Relaxed structures: P4/mmm TiAlN2(001) [rock salt (100)] on Fd-3m ZnGa2O4(100)

4 cells of TiAlN2(001) on 1 of ZnGa2O4(100), with [010] along [011]; the film is strained by +0.7% and +0.7% in the plane and −0.2% along its normal. The learned potential PET-MAD placed the film on the substrate, for up to three pairs of terminations. DFT then relaxed up to 6 Å on each side of the interface, with the rest of the substrate held and the rest of the film rigid, and the same atoms of each slab alone.

The interface (12 Al, 18 Ga, 24 N, 36 O, 12 Ti and 9 Zn atoms), relaxed in r2SCAN+rVV10:
111
Lattice="5.8848 0 0 0 5.8848 0 0 0 44.8" pbc="T T F"
O 1.332 3.342 6.646
O 4.409 5.254 7.034
Ga 5.814 4.226 7.117
Zn 2.412 2.984 8.113
Ga 4.343 5.882 8.835
O 5.83 1.241 8.963
O 0.041 4.487 9.05
O 2.846 1.336 9.052
O 2.821 4.586 9.189
Ga 1.335 0.024 9.279
Zn 5.871 2.815 10.116
O 4.246 0.009 10.995
Ga 2.969 1.47 11.147
Ga 2.954 4.426 11.147
O 1.597 0.03 11.157
O 1.618 2.926 11.232
O 4.271 2.94 11.231
Zn 5.804 0 12.192
O 2.942 1.605 13.126
O 2.942 4.279 13.126
Ga 1.471 2.942 13.221
Ga 4.414 2.942 13.221
O 0 1.605 13.316
O 0 4.279 13.316
Zn 2.942 0 14.262
O 1.337 2.942 15.207
O 4.548 2.942 15.207
Ga 0 1.471 15.302
Ga 0 4.414 15.302
O 1.337 0 15.397
O 4.548 0 15.397
Zn 2.942 2.942 16.342
O 0 1.337 17.288
O 0 4.548 17.288
Ga 1.471 0 17.383
Ga 4.414 0 17.383
O 2.942 1.337 17.477
O 2.942 4.548 17.477
Zn 0 2.942 18.423
O 1.605 0 19.368
O 4.279 0 19.368
Ga 2.942 1.471 19.463
Ga 2.942 4.414 19.463
O 1.605 2.942 19.558
O 4.279 2.942 19.558
Zn 0 5.829 20.487
O 2.942 1.635 21.427
O 2.942 4.265 21.445
O 0 1.579 21.583
Ga 1.456 2.956 21.552
Ga 4.428 2.956 21.552
O 0 4.268 21.682
Zn 2.942 0.023 22.437
Ga 0 1.359 23.491
O 1.313 2.855 23.541
O 4.57 2.855 23.541
O 1.362 5.855 23.73
O 4.521 5.856 23.73
Ga -0.001 4.36 23.786
Zn 2.942 3.052 24.719
Ga 2.942 5.512 25.085
O 2.941 1.382 25.697
O 5.883 4.287 25.654
Ti 5.882 4.322 27.405
Ti 2.94 1.395 27.579
Ti 2.94 4.32 27.737
Ti 5.882 1.387 27.846
N 1.463 2.858 27.838
N 4.417 2.858 27.838
N 1.457 5.801 27.831
N 4.422 5.8 27.831
N 2.94 1.388 29.843
N 5.882 1.387 29.847
Al 1.468 2.881 29.804
Al 4.412 2.881 29.804
N 2.94 4.335 29.834
Al 1.468 5.78 29.798
Al 4.412 5.78 29.798
N 5.882 4.331 29.868
Ti 2.94 1.388 31.9
Ti 5.882 1.388 31.901
N 1.47 2.86 31.931
N 4.41 2.86 31.931
Ti 2.94 4.332 31.905
Ti 5.882 4.332 31.91
N 1.47 5.802 31.932
N 4.41 5.802 31.932
N 2.94 1.389 34.004
N 5.882 1.389 34.004
Al 1.469 2.86 34.004
Al 4.411 2.86 34.004
N 2.94 4.331 34.004
N 5.882 4.331 34.004
Al 1.469 5.803 34.004
Al 4.411 5.803 34.004
Ti 2.939 1.389 36.079
Ti 5.882 1.389 36.079
N 1.468 2.86 36.072
N 4.41 2.86 36.072
Ti 2.939 4.332 36.079
Ti 5.882 4.332 36.079
N 1.468 5.803 36.072
N 4.41 5.803 36.072
Al 1.468 2.863 38.14
Al 4.411 2.863 38.14
Al 1.468 5.805 38.14
Al 4.411 5.805 38.14
N 2.935 1.389 38.227
N 5.877 1.389 38.227
N 2.935 4.332 38.227
N 5.877 4.332 38.227

The strained slab of P4/mmm TiAlN2(001) [rock salt (100)] alone (12 Al, 24 N and 12 Ti atoms), relaxed in r2SCAN+rVV10:
48
Lattice="5.8848 0 0 0 5.8848 0 0 0 24" pbc="T T F"
Ti 2.94 1.396 6.808
Ti 5.882 1.396 6.808
N 1.469 2.868 6.763
N 4.411 2.868 6.763
Ti 2.94 4.338 6.808
Ti 5.882 4.339 6.808
N 1.469 5.81 6.763
N 4.412 5.81 6.763
N 2.941 1.397 8.817
N 5.882 1.396 8.817
Al 1.469 2.868 8.827
Al 4.412 2.868 8.828
N 2.94 4.339 8.817
N 5.883 4.339 8.817
Al 1.47 5.81 8.827
Al 4.412 5.81 8.828
Ti 2.941 1.396 10.907
Ti 5.883 1.396 10.907
N 1.469 2.868 10.898
N 4.412 2.868 10.899
Ti 2.94 4.339 10.907
Ti 5.883 4.339 10.907
N 1.469 5.81 10.899
N 4.412 5.81 10.898
N 2.941 1.396 12.984
N 5.883 1.396 12.984
Al 1.47 2.867 12.984
Al 4.412 2.867 12.984
N 2.941 4.339 12.984
N 5.883 4.339 12.984
Al 1.47 5.81 12.984
Al 4.412 5.81 12.984
Ti 2.94 1.396 15.059
Ti 5.883 1.396 15.059
N 1.469 2.867 15.052
N 4.411 2.867 15.052
Ti 2.94 4.339 15.059
Ti 5.883 4.339 15.059
N 1.469 5.81 15.052
N 4.411 5.81 15.052
Al 1.47 2.87 17.12
Al 4.412 2.87 17.12
Al 1.47 5.812 17.12
Al 4.412 5.812 17.12
N 2.936 1.397 17.207
N 5.878 1.397 17.207
N 2.936 4.339 17.207
N 5.878 4.339 17.207

The interface (12 Al, 18 Ga, 24 N, 36 O, 12 Ti and 9 Zn atoms), relaxed in r2SCAN+rVV10:
111
Lattice="5.8848 0 0 0 5.8848 0 0 0 44.8" pbc="T T F"
O 1.332 3.342 6.667
Ga 5.814 4.226 7.139
O 4.409 5.254 7.055
Zn 2.412 2.984 8.135
Ga 4.343 5.882 8.856
O 5.83 1.241 8.985
O 2.846 1.336 9.073
O 0.041 4.487 9.071
O 2.821 4.586 9.211
Ga 1.335 0.024 9.301
Zn 5.871 2.815 10.138
O 4.246 0.009 11.017
O 1.597 0.03 11.179
Ga 2.969 1.47 11.168
Ga 2.954 4.426 11.169
O 1.618 2.926 11.253
O 4.271 2.94 11.253
Zn 5.804 0 12.213
O 2.942 1.605 13.148
O 2.942 4.279 13.148
Ga 1.471 2.942 13.243
Ga 4.414 2.942 13.243
O 0 1.605 13.338
O 0 4.279 13.338
Zn 2.942 0 14.283
O 1.337 2.942 15.229
O 4.548 2.942 15.229
Ga 0 1.471 15.323
Ga 0 4.414 15.323
O 1.337 0 15.418
O 4.548 0 15.418
Zn 2.942 2.942 16.364
O 0 1.337 17.309
O 0 4.548 17.309
Ga 1.471 0 17.404
Ga 4.414 0 17.404
O 2.942 1.337 17.499
O 2.942 4.548 17.499
Zn 0 2.942 18.444
O 1.605 0 19.39
O 4.279 0 19.39
Ga 2.942 1.471 19.485
Ga 2.942 4.414 19.485
O 1.605 2.942 19.58
O 4.279 2.942 19.58
Zn 0.002 5.821 20.517
O 2.949 1.627 21.461
O 2.946 4.268 21.473
O 0.002 1.594 21.579
Ga 1.464 2.961 21.572
Ga 4.419 2.95 21.563
O 5.878 4.245 21.692
Zn 3.05 0.018 22.548
Ga 0.013 1.34 23.471
O 1.28 2.839 23.568
O 4.548 2.86 23.61
O 1.4 5.82 23.667
O 4.63 5.871 23.682
Ga 5.8 4.365 23.791
Zn 2.905 2.866 24.73
Ga 2.186 5.331 25.351
O 0.313 4.546 25.65
O 2.728 1.234 25.765
Al 0.035 4.311 27.352
Al 2.992 1.346 27.495
Al 3.018 4.244 27.628
N 1.489 2.828 27.847
N 4.481 2.816 27.777
N 4.479 5.779 27.832
Al 0.048 1.363 27.875
N 1.487 5.79 27.86
Ti 4.456 2.847 29.847
Ti 1.525 2.85 29.823
Ti 1.529 5.746 29.825
Ti 4.453 5.747 29.822
N 0.045 1.358 29.91
N 2.993 4.295 29.903
N 2.993 1.357 29.985
N 0.045 4.298 30.028
Al 0.05 1.355 31.965
Al 2.989 1.355 31.973
N 1.522 2.825 32.011
N 4.458 2.825 32.004
Al 0.049 4.301 31.988
Al 2.989 4.299 31.987
N 1.522 5.772 32.011
N 4.458 5.772 32.009
N 0.048 1.356 34.087
N 2.99 1.356 34.087
Ti 1.519 2.827 34.087
Ti 4.462 2.827 34.087
N 0.048 4.299 34.087
N 2.99 4.299 34.087
Ti 1.519 5.77 34.087
Ti 4.462 5.77 34.087
Al 0.049 1.356 36.158
Al 2.991 1.356 36.158
N 1.518 2.827 36.157
N 4.46 2.827 36.157
Al 0.049 4.299 36.158
Al 2.991 4.299 36.158
N 1.518 5.77 36.157
N 4.46 5.77 36.157
N 0.043 1.356 38.202
N 2.986 1.356 38.202
Ti 1.514 2.826 38.156
Ti 4.457 2.826 38.156
N 0.043 4.298 38.202
N 2.986 4.298 38.202
Ti 1.514 5.769 38.156
Ti 4.457 5.769 38.156

The strained slab of P4/mmm TiAlN2(001) [rock salt (100)] alone (12 Al, 24 N and 12 Ti atoms), relaxed in r2SCAN+rVV10:
48
Lattice="5.8848 0 0 0 5.8848 0 0 0 24" pbc="T T F"
N 1.532 2.836 6.76
N 4.474 2.836 6.76
N 1.532 5.778 6.76
N 4.474 5.778 6.76
Al 0.061 1.365 6.87
Al 3.003 1.365 6.87
Al 0.061 4.307 6.87
Al 3.003 4.307 6.87
N 0.06 1.365 8.911
N 3.003 1.365 8.911
Ti 1.532 2.836 8.913
Ti 4.474 2.836 8.913
N 0.06 4.307 8.911
N 3.003 4.307 8.911
Ti 1.532 5.778 8.913
Ti 4.474 5.778 8.913
Al 0.061 1.365 11.001
Al 3.003 1.365 11.001
N 1.532 2.836 11.004
N 4.474 2.836 11.004
Al 0.061 4.307 11.001
Al 3.003 4.307 11.001
N 1.532 5.778 11.004
N 4.474 5.778 11.004
N 0.061 1.365 13.088
N 3.003 1.365 13.088
Ti 1.532 2.836 13.088
Ti 4.474 2.836 13.088
N 0.061 4.307 13.088
N 3.003 4.307 13.088
Ti 1.532 5.778 13.088
Ti 4.474 5.778 13.088
Al 0.062 1.365 15.159
Al 3.004 1.365 15.159
N 1.531 2.836 15.159
N 4.473 2.836 15.159
Al 0.062 4.307 15.159
Al 3.004 4.307 15.159
N 1.531 5.778 15.159
N 4.473 5.778 15.159
N 0.056 1.364 17.204
N 2.998 1.364 17.204
Ti 1.527 2.834 17.158
Ti 4.469 2.834 17.158
N 0.056 4.307 17.204
N 2.998 4.307 17.204
Ti 1.527 5.777 17.158
Ti 4.469 5.777 17.158

The interface (12 Al, 18 Ga, 24 N, 36 O, 12 Ti and 9 Zn atoms), relaxed in r2SCAN+rVV10:
111
Lattice="5.8848 0 0 0 5.8848 0 0 0 44.8" pbc="T T F"
O 1.43 2.676 6.615
O 4.224 3.878 6.635
Ga 5.842 3.439 6.978
Zn 2.922 2.997 7.671
O 0.058 4.543 8.724
O 5.827 1.24 8.773
O 2.95 1.308 8.897
Ga 4.431 5.833 8.921
Ga 1.42 0.058 8.976
O 2.896 4.616 8.979
Zn 0.006 2.873 9.902
O 1.605 0.027 10.909
Ga 2.963 1.48 10.934
O 4.273 5.873 10.881
O 1.61 2.937 11.031
O 4.279 2.945 11.028
Ga 2.927 4.418 10.952
Zn 5.872 0.001 12.017
O 2.942 1.605 12.929
O 2.942 4.279 12.929
Ga 1.471 2.942 13.024
Ga 4.414 2.942 13.024
O 0 1.605 13.119
O 0 4.279 13.119
Zn 2.942 0 14.064
O 1.337 2.942 15.009
O 4.548 2.942 15.009
Ga 0 1.471 15.104
Ga 0 4.414 15.104
O 1.337 0 15.199
O 4.548 0 15.199
Zn 2.942 2.942 16.145
O 0 1.337 17.09
O 0 4.548 17.09
Ga 1.471 0 17.185
Ga 4.414 0 17.185
O 2.942 1.337 17.28
O 2.942 4.548 17.28
Zn 0 2.942 18.225
O 1.605 0 19.171
O 4.279 0 19.171
Ga 2.942 1.471 19.266
Ga 2.942 4.414 19.266
O 1.605 2.942 19.361
O 4.279 2.942 19.361
Zn 0.002 0 20.289
O 2.947 1.612 21.259
Ga 1.483 2.943 21.346
Ga 4.408 2.943 21.334
O 2.947 4.274 21.259
O 0.007 1.625 21.401
O 0.007 4.261 21.402
Zn 3.024 0.001 22.419
Ga 5.859 1.425 23.335
Ga 5.858 4.461 23.337
O 1.275 2.943 23.39
O 4.566 2.943 23.376
O 1.363 0.001 23.47
O 4.647 0.001 23.463
Zn 2.935 2.943 24.523
Ga 1.581 5.883 25.464
O 2.884 1.404 25.7
O 2.889 4.484 25.699
Ti 3.245 1.48 27.538
Ti 3.246 4.41 27.538
N 4.705 0.004 27.842
Ti 0.297 1.461 27.784
N 4.725 2.946 27.753
Ti 0.297 4.432 27.782
N 1.816 0.003 27.912
N 1.759 2.946 27.86
Al 1.833 0.003 29.83
Al 4.68 0.004 29.805
N 0.294 1.478 29.827
Al 1.816 2.947 29.805
Al 4.683 2.946 29.792
N 0.294 4.414 29.827
N 3.262 1.488 29.854
N 3.263 4.404 29.854
N 1.783 0.004 31.919
N 4.723 0.004 31.931
Ti 0.304 1.477 31.904
Ti 3.259 1.483 31.919
N 1.78 2.946 31.927
N 4.725 2.946 31.937
Ti 0.304 4.416 31.904
Ti 3.259 4.41 31.919
Al 1.782 0.004 34.004
Al 4.725 0.004 34.004
N 0.311 1.475 34.004
N 3.254 1.475 34.004
Al 1.782 2.946 34.004
Al 4.725 2.946 34.004
N 0.311 4.418 34.004
N 3.254 4.418 34.004
N 1.782 0.004 36.071
N 4.724 0.004 36.071
Ti 0.311 1.475 36.079
Ti 3.253 1.475 36.079
N 1.782 2.946 36.071
N 4.724 2.946 36.071
Ti 0.311 4.418 36.079
Ti 3.253 4.418 36.079
Al 1.782 0.006 38.139
Al 4.725 0.006 38.139
Al 1.782 2.949 38.139
Al 4.725 2.949 38.139
N 0.306 1.476 38.226
N 3.249 1.476 38.226
N 0.306 4.418 38.226
N 3.249 4.418 38.226
